Relaxed structures from a DFT study of these cases:
- Sn on In's site with added H near the interface of amorphous HfO2 on amorphous In2O3
- Sn on In's site near the interface of amorphous HfO2 on amorphous In2O3

They can include metastable forms and reference structures, such as a clean host or a free molecule. Learned potentials proposed many of the starting structures, and made any amorphous part.

A periodic cell (Hf40In51O158Sn, net moment 1 μB), relaxed in r2SCAN:
250
Lattice="11 0 0 0 11 0 0 0 26.2338" pbc="T T T"
O 10.886 9.495 0.009
Hf 7.719 8.147 0.203
O 5.841 9.483 0.248
Hf 5.564 5.497 0.298
O 9.525 7.157 0.266
O 10.974 4.585 0.405
O 3.876 6.466 0.51
In 9.835 0.24 0.63
O 1.063 0.834 0.572
In 1.798 5.701 0.571
O 7.724 0.879 0.739
O 2.704 3.684 0.988
O 2.786 9.675 1.123
In 5.719 0.354 1.387
In 0.748 2.917 1.413
In 4.321 8.299 1.403
O 3.767 1.278 1.588
O 6.478 7.202 1.608
O 8.677 9.35 1.653
O 9.898 1.997 1.884
In 10.726 8.332 1.89
In 7.913 2.869 2.009
O 5.553 4.633 2.082
O 1.515 7.252 2.082
In 2.115 0.158 2.454
O 6.078 2.042 2.623
In 4.175 3.085 2.683
O 0.986 4.753 2.889
O 8.182 4.701 3.138
O 0.175 10.21 3.093
O 5.627 10.169 3.223
O 1.347 1.951 3.301
In 7.52 9.225 3.336
In 6.339 6.036 3.445
O 4.302 7.45 3.393
In 10.133 5.357 3.605
In 2.354 6.425 3.784
O 10.049 7.468 3.751
In 10.265 1.422 3.927
O 8.226 1.962 4.033
O 3.468 4.508 4.172
O 7.174 7.608 4.481
O 2.683 10.537 4.498
In 6.327 0.956 4.561
O 4.33 2.009 4.637
In 1.535 3.601 4.655
O 10.377 3.43 4.763
In 4.261 9.03 4.844
O 7.918 10.46 4.945
In 0.798 9.556 5.027
In 8.159 3.697 5.258
O 2.257 8.022 5.264
O 6.335 5.076 5.384
O 1.254 5.57 5.568
O 9.199 5.49 5.703
In 8.95 7.525 5.654
O 10.716 0.522 5.764
In 4.769 3.729 5.812
In 3.228 0.858 6.11
O 6.688 2.448 6.186
O 5.119 10.704 6.162
O 1.771 2.497 6.43
O 10.379 8.903 6.479
O 4.623 7.924 6.644
In 8.983 10.538 6.687
In 10.743 4.904 7.005
In 2.617 6.712 6.987
In 6.013 6.345 7.174
O 7.59 7.911 7.197
O 4.17 5.192 7.261
Sn 0.372 1.528 7.541
O 4.191 2.337 7.452
O 9.883 2.991 7.565
O 1.845 10.951 7.6
In 6.016 1.394 7.855
In 5.735 9.334 7.895
O 1.563 4.987 8.137
O 7.42 10.789 8.099
O 10.102 6.455 8.296
O 10.174 0.124 8.409
In 2.994 3.622 8.572
O 7.316 5.128 8.589
O 1.717 7.683 8.576
In 0.364 9.225 8.594
O 4.7 10.963 9
In 8.285 7.15 9.085
O 5.944 7.622 9.111
O 1.458 2.131 9.309
In 8.728 3.477 9.357
In 2.672 0.327 9.626
O 6.641 2.377 9.598
In 0.715 6.048 9.71
O 9.552 8.874 9.685
In 8.607 10.81 10.019
O 10.425 4.403 10.08
O 4.067 4.161 10.212
In 6.057 4.479 10.176
O 1.357 9.958 10.43
O 9.339 1.793 10.654
O 6.655 9.997 10.845
In 5.576 0.825 10.865
In 0.345 2.872 11.108
O 7.929 7.299 11.178
In 5.677 7.996 11.167
O 3.592 1.157 11.339
O 7.833 4.251 11.318
O 3.571 7.417 11.256
O 0.467 7.146 11.441
O 1.687 4.706 11.54
O 5.743 5.893 11.731
In 9.694 8.262 11.811
In 2.001 8.59 11.874
In 3.669 5.409 11.974
O 9.029 10.274 12.069
O 6.733 1.184 12.505
In 8.28 2.583 12.451
O 0.958 1.577 12.742
In 7.674 5.862 12.743
O 10.233 3.672 12.901
In 0.223 5.502 12.931
In 3.033 2.254 13.057
O 4.47 3.698 13.13
O 5.84 8.654 13.198
In 7.187 10.248 13.224
O 0.216 9.043 13.289
In 10.485 10.985 13.341
O 9.507 6.789 13.406
O 3.133 9.078 13.556
O 9.272 1.562 14.03
O 7.214 3.49 14.186
O 1.62 3.914 14.229
O 3.985 6.088 14.166
O 3.657 1.016 14.607
Hf 0.129 2.654 14.615
O 6.724 6.025 14.583
O 0.79 6.429 14.731
Hf 4.531 8.095 14.723
O 8.753 9.293 14.678
Hf 5.41 4.324 14.813
In 2.251 10.435 14.829
O 6.9 0.355 15.149
O 0.508 0.547 15.146
Hf 10.45 8.025 15.126
Hf 2.437 5.51 15.523
Hf 7.944 2.21 15.627
O 9.693 3.64 15.663
O 1.209 8.827 15.72
O 3.603 3.864 15.939
O 6.181 8.431 15.852
O 3.868 9.757 16.088
Hf 4.933 0.627 16.196
O 5.907 2.608 16.267
O 9.244 6.542 16.269
O 3.35 7.184 16.338
Hf 7.159 6.841 16.447
Hf 8.09 10.073 16.481
O 9.143 0.833 16.598
O 0.9 2.451 16.614
O 5.709 5.367 16.715
O 10.06 9.382 16.899
Hf 9.406 4.748 17.293
Hf 0.096 0.763 17.402
O 1.742 5.065 17.371
Hf 2.283 8.527 17.386
O 8.048 3.239 17.482
O 6.258 10.723 17.48
O 3.669 1.177 17.63
Hf 2.579 3.13 17.648
O 7.85 8.374 17.763
O 1.535 10.421 17.871
Hf 6.25 3.993 18.006
O 0.671 7.492 18.135
O 7.661 5.623 18.248
O 4.408 3.448 18.559
O 10.616 4.457 18.795
Hf 9.926 8.622 18.804
O 8.491 10.38 18.821
O 10.088 1.559 19.041
O 1.504 1.673 18.96
Hf 6.581 9.675 19.119
O 3.176 9.042 19.207
Hf 2.932 0.155 19.37
Hf 1.218 5.83 19.369
O 5.846 7.837 19.373
O 2.137 3.895 19.638
O 3.16 6.267 19.575
O 9.08 7.181 19.898
O 4.972 10.721 19.905
Hf 0.247 2.927 20.133
O 6.148 4.465 20.087
Hf 7.16 6.4 20.209
O 10.517 9.891 20.243
Hf 8.95 0.595 20.426
Hf 4.099 3.668 20.525
Hf 4.039 7.669 20.513
O 7.214 1.792 20.59
O 0.533 7.409 20.659
O 3.678 1.702 20.782
O 7.192 10.236 21.057
O 0.297 4.906 21.19
O 1.942 10.745 21.212
O 9.589 2.484 21.343
O 8.44 5.13 21.293
Hf 5.63 0.771 21.529
O 5.494 6.644 21.512
Hf 0.864 9.09 21.727
Hf 7.461 3.482 21.827
Hf 9.917 6.524 21.833
O 1.098 2.459 21.993
O 3.205 4.719 21.983
O 7.814 7.594 21.982
O 5.383 2.846 22.148
O 2.806 8.053 22.056
O 9.339 0.113 22.37
O 10.028 8.518 22.635
O 4.269 10.92 22.727
Hf 2.48 1.054 22.819
Hf 8.058 9.55 22.876
Hf 1.33 4.438 23.022
O 6.476 4.771 23.202
O 0.654 6.449 23.221
Hf 10.242 1.776 23.284
Hf 6.513 6.792 23.372
O 6.799 0.312 23.517
O 8.221 2.768 23.512
Hf 4.455 4.389 23.611
O 6.174 8.822 23.637
O 0.823 0.587 23.824
O 3.001 2.814 23.811
O 1.172 9.028 23.819
O 9.209 6.278 23.885
O 10.765 3.644 24.005
O 4.589 6.422 23.987
Hf 2.643 7.301 24.016
O 2.51 5.222 24.508
Hf 5.042 10.297 24.533
Hf 10.484 7.865 24.68
O 8.596 9.01 24.792
O 3.147 0.421 24.864
O 3.54 8.906 24.922
O 9.367 1.109 25.017
Hf 7.438 1.756 25.091
In 9.4 4.74 25.308
O 6.917 6.549 25.411
O 4.98 3.875 25.507
O 5.488 1.129 25.574
O 1.287 7.373 25.609
Hf 1.792 10.082 25.557
In 3.539 2.24 25.872
O 7.839 3.599 26.176

A periodic cell (Hf40In51O158Sn, charge +1), relaxed in r2SCAN:
250
Lattice="11 0 0 0 11 0 0 0 26.2338" pbc="T T T"
O 10.882 9.496 0.023
Hf 7.715 8.147 0.201
Hf 5.579 5.477 0.305
O 9.52 7.159 0.273
O 5.832 9.479 0.264
O 10.965 4.584 0.424
O 3.886 6.442 0.526
In 9.825 0.238 0.619
O 1.06 0.831 0.581
In 1.799 5.694 0.551
O 7.717 0.883 0.741
O 2.702 3.678 0.997
O 2.781 9.666 1.132
In 5.714 0.348 1.388
In 0.748 2.909 1.413
In 4.313 8.286 1.387
O 3.766 1.272 1.597
O 6.495 7.199 1.627
O 8.676 9.353 1.66
O 9.899 1.986 1.885
In 10.721 8.324 1.89
In 7.913 2.854 2.008
O 5.559 4.621 2.096
O 1.506 7.24 2.081
In 2.114 0.151 2.453
O 6.077 2.032 2.632
In 4.172 3.079 2.683
O 0.994 4.746 2.901
O 0.182 10.197 3.117
O 8.187 4.682 3.152
O 5.635 10.165 3.239
O 1.351 1.942 3.308
In 7.516 9.195 3.331
In 6.353 6.022 3.446
O 4.297 7.45 3.387
In 10.139 5.342 3.603
O 10.029 7.45 3.745
In 2.355 6.416 3.777
In 10.273 1.401 3.919
O 8.234 1.934 4.032
O 3.468 4.504 4.18
In 6.337 0.939 4.55
O 7.163 7.597 4.5
O 2.697 10.525 4.5
O 4.33 2.007 4.636
In 1.53 3.595 4.661
O 10.375 3.413 4.75
In 4.273 9.022 4.835
O 7.932 10.427 4.944
In 0.819 9.552 5.044
In 8.178 3.676 5.253
O 2.266 8.008 5.268
O 6.346 5.064 5.387
O 1.25 5.561 5.576
In 8.953 7.506 5.648
O 9.21 5.472 5.721
O 10.721 0.507 5.761
In 4.775 3.725 5.806
In 3.236 0.857 6.097
O 6.696 2.439 6.169
O 5.142 10.711 6.151
O 1.768 2.488 6.432
O 10.386 8.881 6.473
O 4.645 7.925 6.632
In 8.996 10.521 6.681
In 10.748 4.895 7.035
In 2.621 6.689 6.983
In 6.024 6.336 7.165
O 7.609 7.894 7.205
O 4.182 5.188 7.257
O 4.196 2.332 7.44
Sn 0.377 1.505 7.535
O 9.88 2.963 7.541
O 1.857 10.933 7.557
In 6.017 1.366 7.813
In 5.762 9.314 7.888
O 1.578 4.969 8.138
O 7.434 10.776 8.085
O 10.124 6.454 8.325
O 10.19 0.092 8.399
In 2.991 3.59 8.574
O 7.319 5.11 8.578
O 1.727 7.654 8.57
In 0.343 9.161 8.597
O 4.707 10.937 8.947
In 8.291 7.121 9.096
O 5.943 7.595 9.098
O 1.464 2.092 9.294
In 8.723 3.446 9.345
O 6.642 2.364 9.55
In 2.675 0.276 9.58
In 0.746 6.007 9.742
O 9.538 8.86 9.69
O 10.45 4.338 10.019
In 8.624 10.794 10.025
O 4.064 4.123 10.214
In 6.05 4.466 10.164
O 1.369 9.913 10.385
O 9.32 1.774 10.633
In 5.593 0.806 10.799
O 6.646 9.976 10.803
In 0.343 2.841 11.12
O 7.922 7.273 11.18
O 3.553 7.402 11.244
In 5.663 7.966 11.154
O 3.615 1.099 11.273
O 7.83 4.236 11.29
O 0.444 7.139 11.442
O 1.673 4.727 11.515
O 5.733 5.869 11.724
In 9.676 8.252 11.827
In 1.98 8.579 11.875
In 3.657 5.399 11.979
O 8.99 10.261 12.078
In 8.272 2.572 12.435
O 6.701 1.193 12.465
In 7.666 5.833 12.749
O 1.031 1.65 12.765
O 10.209 3.674 12.873
In 3.083 2.188 12.986
In 0.226 5.497 12.962
O 4.437 3.69 13.127
O 5.82 8.641 13.171
In 7.113 10.258 13.192
O 0.207 9.014 13.296
O 9.491 6.774 13.421
O 3.127 9.066 13.543
In 10.247 10.819 13.632
O 9.256 1.588 14.027
O 7.194 3.48 14.168
O 3.98 6.09 14.168
O 1.543 4.027 14.253
O 3.67 0.999 14.581
Hf 0.144 2.658 14.577
O 6.708 6.013 14.586
O 8.797 9.373 14.647
Hf 4.524 8.101 14.728
Hf 5.391 4.317 14.814
O 0.79 6.47 14.753
In 2.242 10.439 14.792
O 6.887 0.35 15.132
O 0.508 0.556 15.156
Hf 10.457 7.988 15.16
Hf 2.433 5.519 15.533
Hf 7.936 2.216 15.626
O 9.681 3.626 15.655
O 1.195 8.863 15.724
O 6.221 8.449 15.806
O 3.583 3.86 15.929
O 3.861 9.762 16.073
Hf 4.919 0.63 16.195
O 5.896 2.61 16.261
O 9.214 6.528 16.267
O 3.352 7.207 16.338
Hf 7.141 6.831 16.457
Hf 8.058 10.063 16.493
O 9.138 0.812 16.579
O 0.903 2.466 16.594
O 5.689 5.359 16.717
O 10.015 9.319 16.889
Hf 9.394 4.732 17.287
Hf 0.096 0.799 17.408
O 1.746 5.077 17.382
Hf 2.273 8.548 17.383
O 8.036 3.228 17.485
O 6.245 10.727 17.479
O 3.647 1.175 17.621
Hf 2.568 3.14 17.651
O 7.808 8.366 17.774
O 1.497 10.428 17.892
Hf 6.239 3.988 18.013
O 0.665 7.497 18.124
O 7.647 5.614 18.25
O 4.398 3.443 18.561
O 10.61 4.462 18.789
Hf 9.92 8.621 18.816
O 8.48 10.38 18.811
O 10.07 1.574 19.038
O 1.489 1.691 18.954
Hf 6.565 9.679 19.128
O 3.166 9.054 19.204
Hf 2.917 0.165 19.374
Hf 1.21 5.838 19.367
O 5.827 7.845 19.381
O 2.126 3.903 19.646
O 3.151 6.27 19.585
O 9.063 7.186 19.901
O 4.958 10.733 19.905
Hf 0.232 2.94 20.138
O 6.131 4.47 20.09
Hf 7.144 6.404 20.209
O 10.497 9.904 20.252
Hf 8.939 0.598 20.425
Hf 4.083 3.679 20.528
Hf 4.024 7.678 20.515
O 7.201 1.798 20.593
O 0.511 7.425 20.648
O 3.662 1.71 20.787
O 7.182 10.241 21.059
O 0.281 4.915 21.192
O 1.927 10.755 21.213
O 9.576 2.488 21.346
O 8.424 5.136 21.297
Hf 5.615 0.781 21.528
O 5.479 6.649 21.515
Hf 0.848 9.1 21.729
Hf 7.448 3.487 21.83
Hf 9.903 6.53 21.834
O 1.085 2.468 21.998
O 3.191 4.725 21.994
O 7.801 7.597 21.988
O 2.789 8.065 22.056
O 5.369 2.853 22.152
O 9.325 0.12 22.373
O 10.016 8.522 22.64
O 4.259 10.924 22.731
Hf 2.467 1.059 22.822
Hf 8.05 9.554 22.879
Hf 1.317 4.444 23.024
O 6.463 4.775 23.211
O 0.651 6.459 23.217
Hf 10.232 1.782 23.283
Hf 6.493 6.796 23.371
O 6.788 0.319 23.524
O 8.211 2.78 23.519
Hf 4.443 4.39 23.616
O 6.169 8.827 23.65
O 0.811 0.593 23.828
O 2.992 2.816 23.819
O 1.161 9.035 23.823
O 9.21 6.28 23.895
O 10.757 3.648 24.015
O 4.57 6.425 23.985
Hf 2.632 7.305 24.01
O 2.493 5.224 24.521
Hf 5.032 10.302 24.532
Hf 10.477 7.866 24.68
O 8.596 9.02 24.799
O 3.137 0.418 24.869
O 3.533 8.902 24.931
O 9.355 1.119 25.02
Hf 7.426 1.759 25.088
In 9.395 4.738 25.313
O 6.903 6.557 25.416
O 4.973 3.87 25.513
O 5.478 1.126 25.583
O 1.283 7.38 25.613
Hf 1.787 10.076 25.56
In 3.532 2.235 25.874
O 7.822 3.612 26.189

A periodic cell (Hf40In51O158Sn, charge +1), relaxed in r2SCAN:
250
Lattice="11 0 0 0 11 0 0 0 26.2338" pbc="T T T"
O 10.88 9.497 0.024
Hf 7.716 8.147 0.204
Hf 5.582 5.475 0.308
O 9.521 7.163 0.28
O 5.83 9.48 0.272
O 10.964 4.583 0.421
In 1.8 5.691 0.546
O 3.888 6.438 0.526
In 9.824 0.239 0.63
O 1.055 0.835 0.586
O 7.715 0.886 0.75
O 2.699 3.678 1.001
O 2.775 9.669 1.137
In 5.71 0.35 1.396
In 0.742 2.913 1.418
In 4.306 8.284 1.383
O 3.761 1.273 1.602
O 6.492 7.197 1.627
O 8.672 9.355 1.665
O 9.893 1.991 1.897
In 10.72 8.322 1.888
In 7.906 2.857 2.014
O 5.559 4.62 2.101
O 1.506 7.236 2.079
In 2.108 0.154 2.457
O 6.073 2.032 2.643
In 4.169 3.079 2.688
O 0.982 4.742 2.905
O 0.176 10.198 3.111
O 8.182 4.686 3.155
O 1.343 1.944 3.315
In 7.508 9.205 3.333
O 5.625 10.172 3.252
In 6.345 6.028 3.449
O 4.293 7.455 3.389
In 10.132 5.348 3.609
In 2.352 6.416 3.776
O 10.041 7.458 3.756
In 10.266 1.415 3.932
O 8.226 1.945 4.046
O 3.463 4.506 4.18
O 7.166 7.6 4.496
O 2.683 10.532 4.513
In 6.327 0.945 4.566
O 4.321 2.009 4.647
In 1.529 3.597 4.663
O 10.372 3.422 4.775
In 4.262 9.029 4.839
O 7.92 10.435 4.949
In 0.802 9.546 5.034
In 8.159 3.686 5.258
O 2.256 8.012 5.264
O 6.334 5.071 5.392
O 1.248 5.565 5.573
O 9.196 5.48 5.715
In 8.948 7.514 5.655
O 10.714 0.513 5.769
In 4.766 3.728 5.814
In 3.224 0.859 6.113
O 6.684 2.444 6.187
O 5.122 10.713 6.171
O 1.76 2.493 6.439
O 10.378 8.893 6.476
O 4.628 7.933 6.638
In 8.984 10.529 6.685
In 10.739 4.893 7.016
In 2.61 6.701 6.982
In 6.01 6.347 7.173
O 7.596 7.902 7.204
O 4.168 5.197 7.256
Sn 0.366 1.516 7.543
O 4.184 2.34 7.452
O 9.874 2.974 7.561
O 1.844 10.945 7.591
In 6.004 1.383 7.845
In 5.738 9.33 7.902
O 1.562 4.978 8.136
O 7.418 10.786 8.085
O 10.106 6.449 8.304
O 10.172 0.109 8.405
In 2.982 3.61 8.578
O 7.308 5.117 8.584
O 1.712 7.67 8.567
In 0.351 9.2 8.601
O 4.69 10.959 8.985
In 8.285 7.133 9.089
O 5.932 7.61 9.101
O 1.448 2.116 9.304
In 8.715 3.46 9.358
In 2.663 0.312 9.62
O 6.634 2.368 9.583
In 0.722 6.026 9.723
O 9.54 8.867 9.681
In 8.599 10.8 10.021
O 10.427 4.372 10.051
O 4.059 4.155 10.207
In 6.048 4.472 10.176
O 1.359 9.936 10.414
O 9.321 1.781 10.643
O 6.646 9.988 10.799
In 5.569 0.81 10.856
In 0.329 2.856 11.116
O 7.922 7.285 11.173
O 3.559 7.411 11.248
In 5.67 7.985 11.161
O 3.587 1.155 11.319
O 7.826 4.24 11.305
O 0.453 7.14 11.436
O 1.674 4.709 11.522
O 5.735 5.885 11.725
In 9.682 8.255 11.816
In 1.99 8.58 11.882
In 3.659 5.405 11.978
O 9.014 10.266 12.064
O 6.726 1.171 12.489
In 8.268 2.578 12.45
O 0.951 1.574 12.747
In 7.665 5.849 12.747
O 10.219 3.671 12.887
In 0.218 5.497 12.941
In 3.024 2.243 13.05
O 4.453 3.694 13.123
O 5.834 8.658 13.178
In 7.177 10.247 13.236
O 0.216 9.031 13.28
O 9.494 6.783 13.406
In 10.428 10.944 13.41
O 3.133 9.078 13.55
O 9.261 1.567 14.03
O 7.202 3.487 14.176
O 1.599 3.932 14.221
O 3.975 6.09 14.16
O 3.653 1.015 14.6
Hf 0.123 2.654 14.611
O 6.707 6.024 14.581
O 0.782 6.436 14.733
Hf 4.529 8.1 14.723
O 8.783 9.341 14.658
Hf 5.397 4.322 14.813
In 2.248 10.436 14.825
O 6.893 0.358 15.146
Hf 10.447 8.021 15.136
O 0.505 0.549 15.153
Hf 2.432 5.515 15.526
Hf 7.936 2.214 15.63
O 9.683 3.641 15.657
O 1.202 8.834 15.717
O 6.204 8.446 15.821
O 3.591 3.865 15.932
O 3.868 9.758 16.081
Hf 4.925 0.63 16.199
O 5.9 2.613 16.264
O 9.227 6.542 16.263
O 3.349 7.193 16.332
Hf 7.149 6.841 16.45
Hf 8.08 10.073 16.486
O 9.138 0.832 16.597
O 0.892 2.46 16.609
O 5.699 5.367 16.713
O 10.041 9.358 16.897
Hf 9.397 4.748 17.293
Hf 0.091 0.778 17.41
O 1.74 5.071 17.373
Hf 2.274 8.532 17.387
O 8.041 3.24 17.483
O 6.252 10.728 17.48
O 3.658 1.179 17.627
Hf 2.57 3.135 17.651
O 7.829 8.374 17.766
O 1.521 10.424 17.873
Hf 6.241 3.996 18.01
O 0.665 7.494 18.133
O 7.653 5.625 18.249
O 4.399 3.452 18.559
O 10.609 4.461 18.795
Hf 9.919 8.623 18.813
O 8.485 10.38 18.822
O 10.077 1.566 19.046
O 1.494 1.68 18.958
Hf 6.573 9.678 19.124
O 3.167 9.047 19.205
Hf 2.922 0.16 19.372
Hf 1.21 5.834 19.371
O 5.836 7.842 19.378
O 2.127 3.899 19.642
O 3.152 6.268 19.581
O 9.067 7.187 19.904
O 4.962 10.726 19.906
Hf 0.236 2.933 20.138
O 6.138 4.469 20.089
Hf 7.149 6.403 20.212
O 10.508 9.898 20.248
Hf 8.94 0.598 20.431
Hf 4.089 3.677 20.527
Hf 4.029 7.674 20.513
O 7.205 1.796 20.599
O 0.518 7.416 20.656
O 3.67 1.708 20.784
O 7.182 10.24 21.063
O 0.285 4.91 21.195
O 1.934 10.751 21.215
O 8.428 5.135 21.301
O 9.579 2.487 21.351
Hf 5.617 0.779 21.527
O 5.483 6.646 21.514
Hf 0.853 9.096 21.729
Hf 7.451 3.487 21.835
Hf 9.907 6.527 21.837
O 1.088 2.463 21.999
O 3.194 4.721 21.994
O 7.803 7.595 21.993
O 2.796 8.063 22.056
O 5.372 2.854 22.154
O 9.329 0.116 22.378
O 10.019 8.52 22.641
O 4.263 10.926 22.736
Hf 2.469 1.057 22.824
Hf 8.05 9.552 22.882
Hf 1.32 4.441 23.025
O 6.466 4.774 23.216
O 0.654 6.456 23.22
Hf 10.235 1.779 23.288
Hf 6.492 6.796 23.373
O 6.793 0.318 23.532
O 8.214 2.78 23.525
Hf 4.445 4.388 23.617
O 6.168 8.827 23.653
O 0.814 0.591 23.834
O 2.993 2.814 23.821
O 1.164 9.034 23.824
O 9.216 6.278 23.899
O 10.761 3.644 24.017
O 4.57 6.424 23.983
Hf 2.633 7.305 24.01
O 2.495 5.223 24.523
Hf 5.033 10.303 24.537
Hf 10.478 7.866 24.682
O 8.595 9.017 24.802
O 3.138 0.419 24.874
O 3.534 8.902 24.936
O 9.356 1.118 25.027
Hf 7.427 1.756 25.092
In 9.394 4.731 25.311
O 6.904 6.557 25.417
O 4.972 3.869 25.516
O 5.478 1.126 25.59
O 1.283 7.381 25.615
Hf 1.784 10.078 25.561
In 3.531 2.236 25.877
O 7.819 3.613 26.194

A periodic cell (Hf40In51O158Sn, charge +1), relaxed in r2SCAN:
250
Lattice="11 0 0 0 11 0 0 0 26.2338" pbc="T T T"
O 7.813 3.682 0.012
O 10.872 9.512 0.029
Hf 7.718 8.136 0.233
O 9.54 7.144 0.254
O 5.832 9.437 0.302
O 0.04 4.599 0.423
Hf 5.706 5.423 0.368
In 1.867 5.704 0.492
O 3.989 6.387 0.511
In 9.843 0.269 0.643
O 1.065 0.856 0.598
O 7.732 0.91 0.769
O 2.735 3.694 1.025
O 2.756 9.694 1.119
In 4.237 8.269 1.331
In 5.732 0.332 1.412
In 0.772 2.957 1.476
O 3.784 1.27 1.603
O 6.659 7.056 1.647
O 8.687 9.328 1.692
O 9.927 2.01 1.917
In 10.747 8.303 1.907
O 1.556 7.226 2.032
In 7.937 2.849 2.101
O 5.633 4.56 2.158
In 2.119 0.164 2.474
O 6.089 2 2.688
In 4.176 3.069 2.718
O 1.015 4.758 3
O 0.2 10.177 3.109
O 8.312 4.653 3.212
O 1.391 1.971 3.341
O 4.298 7.507 3.319
O 5.673 10.157 3.258
In 7.547 9.176 3.38
In 6.558 5.915 3.482
In 2.401 6.417 3.747
In 10.195 5.327 3.813
O 10.106 7.449 3.82
In 10.331 1.407 3.947
O 8.279 1.886 4.086
O 3.506 4.533 4.208
O 7.221 7.557 4.543
O 2.689 10.525 4.504
In 6.324 0.898 4.555
O 4.217 1.997 4.642
In 1.584 3.605 4.75
In 4.277 9.037 4.796
O 10.435 3.384 4.86
O 7.896 10.369 5.031
In 0.809 9.539 5.069
O 2.296 8.003 5.227
O 6.487 4.963 5.41
In 8.317 3.499 5.509
O 1.324 5.564 5.683
In 8.988 7.546 5.705
O 10.883 0.499 5.75
In 4.821 3.681 5.804
O 9.335 5.473 5.96
In 3.155 0.851 6.126
O 6.558 2.37 6.122
O 5.105 10.681 6.161
O 4.741 7.859 6.543
O 10.346 8.95 6.525
O 1.721 2.604 6.603
In 9.016 10.856 6.674
In 2.807 6.715 6.933
O 9.072 2.105 7.136
In 6.129 6.247 7.13
O 4.314 5.136 7.257
In 10.956 5.087 7.288
O 7.666 7.734 7.322
O 4.17 2.264 7.457
O 1.828 10.977 7.591
Sn 0.285 1.637 7.653
In 5.962 1.23 7.751
In 5.801 9.211 7.873
O 7.424 10.685 8.108
O 1.861 5.163 8.289
O 1.88 7.867 8.398
O 10.247 0.093 8.493
O 7.401 5.007 8.55
In 3.006 3.523 8.602
In 0.322 9.197 8.559
O 10.637 3.454 8.675
O 10.383 6.368 8.816
In 8.573 3.123 9.016
O 4.723 10.817 8.952
O 5.824 7.504 9.107
In 8.433 6.992 9.154
O 1.61 2.006 9.425
O 6.587 2.294 9.491
In 2.693 0.147 9.57
O 9.546 8.827 9.716
In 1.387 6.378 9.881
In 8.636 10.734 10.005
In 6.083 4.463 10.138
O 4.112 4.006 10.269
O 1.357 9.833 10.425
O 9.329 1.795 10.582
In 5.615 0.736 10.75
O 6.682 9.922 10.83
In 0.347 2.825 10.983
O 3.192 7.153 11.124
In 5.747 7.919 11.128
O 7.895 4.266 11.197
O 7.9 7.225 11.187
O 3.656 0.86 11.321
O 1.536 4.663 11.345
O 0.409 7.138 11.54
O 5.686 5.85 11.729
In 9.643 8.241 11.841
In 3.626 5.274 11.992
In 1.92 8.605 12.001
O 8.987 10.268 12.076
In 8.269 2.587 12.339
O 6.707 1.198 12.419
O 1.049 1.695 12.743
O 10.217 3.677 12.67
In 7.645 5.768 12.777
In 3.126 2.057 12.905
In 0.192 5.506 12.951
O 5.774 8.625 13.125
O 4.376 3.64 13.156
In 7.086 10.256 13.172
O 0.169 9.037 13.344
O 9.441 6.764 13.436
O 3.138 9.059 13.576
In 10.202 10.839 13.651
O 9.258 1.65 13.97
O 7.189 3.568 14.094
O 3.949 6.081 14.149
O 1.479 4.122 14.202
Hf 0.16 2.675 14.516
O 3.664 0.988 14.586
O 6.636 6.076 14.588
O 8.765 9.4 14.643
O 0.762 6.522 14.742
Hf 4.538 8.086 14.742
Hf 5.348 4.349 14.817
In 2.237 10.448 14.831
O 6.877 0.387 15.103
O 0.498 0.58 15.133
Hf 10.442 8.021 15.173
Hf 2.39 5.556 15.524
Hf 7.929 2.265 15.554
O 9.686 3.681 15.569
O 1.19 8.882 15.741
O 6.228 8.496 15.791
O 3.543 3.897 15.917
O 3.865 9.772 16.09
Hf 4.915 0.653 16.195
O 5.886 2.653 16.205
O 9.193 6.558 16.257
O 3.341 7.223 16.328
O 9.126 0.869 16.535
O 0.898 2.495 16.547
Hf 7.133 6.867 16.465
Hf 8.046 10.112 16.488
O 5.676 5.386 16.721
O 10.007 9.38 16.884
Hf 9.403 4.751 17.243
Hf 0.082 0.837 17.392
O 8.034 3.267 17.412
O 1.702 5.106 17.367
Hf 2.272 8.57 17.395
O 6.245 10.771 17.476
O 3.645 1.213 17.613
Hf 2.551 3.178 17.645
O 7.807 8.408 17.76
O 1.49 10.466 17.877
Hf 6.242 4.016 18.005
O 0.643 7.533 18.111
O 7.652 5.636 18.238
O 4.389 3.486 18.542
O 10.587 4.485 18.774
Hf 9.912 8.664 18.816
O 8.474 10.425 18.803
O 1.476 1.736 18.928
O 10.059 1.609 19.029
Hf 6.563 9.718 19.131
O 3.163 9.109 19.195
Hf 2.91 0.208 19.372
Hf 1.182 5.873 19.362
O 5.824 7.882 19.351
O 3.116 6.342 19.539
O 2.119 3.946 19.635
O 9.039 7.241 19.9
O 4.958 10.767 19.909
Hf 0.22 2.976 20.135
O 6.13 4.493 20.075
Hf 7.139 6.433 20.204
O 10.486 9.95 20.248
Hf 8.937 0.631 20.432
Hf 4.084 3.704 20.522
Hf 4.017 7.718 20.492
O 7.198 1.832 20.598
O 0.485 7.467 20.63
O 3.658 1.743 20.775
O 7.187 10.271 21.06
O 0.268 4.948 21.179
O 1.912 10.804 21.206
O 9.572 2.519 21.349
O 8.419 5.168 21.286
Hf 5.618 0.813 21.54
O 5.472 6.688 21.474
Hf 0.839 9.141 21.721
Hf 7.441 3.523 21.841
Hf 9.89 6.567 21.84
O 1.081 2.509 21.995
O 3.186 4.746 21.982
O 7.795 7.619 22.003
O 2.777 8.125 22.02
O 5.363 2.883 22.15
O 9.32 0.157 22.385
O 10.01 8.558 22.637
O 4.251 10.962 22.738
Hf 2.456 1.099 22.831
Hf 8.047 9.588 22.897
Hf 1.309 4.477 23.017
O 6.444 4.823 23.191
O 0.678 6.504 23.182
Hf 10.217 1.828 23.301
Hf 6.448 6.846 23.363
O 6.783 0.36 23.533
O 8.191 2.811 23.532
Hf 4.431 4.427 23.625
O 6.151 8.876 23.629
O 0.801 0.646 23.842
O 2.989 2.849 23.827
O 1.158 9.088 23.81
O 9.256 6.301 23.9
O 4.523 6.48 23.897
O 10.745 3.699 24.012
Hf 2.617 7.353 23.973
O 2.494 5.257 24.518
Hf 5.025 10.334 24.535
Hf 10.477 7.904 24.68
O 8.585 9.028 24.807
O 3.135 0.454 24.873
O 3.529 8.93 24.935
O 9.349 1.169 25.044
Hf 7.424 1.811 25.125
In 9.428 4.808 25.381
O 6.88 6.592 25.386
O 5.008 3.876 25.502
O 5.493 1.121 25.615
O 1.296 7.413 25.593
Hf 1.772 10.118 25.567
In 3.548 2.256 25.893
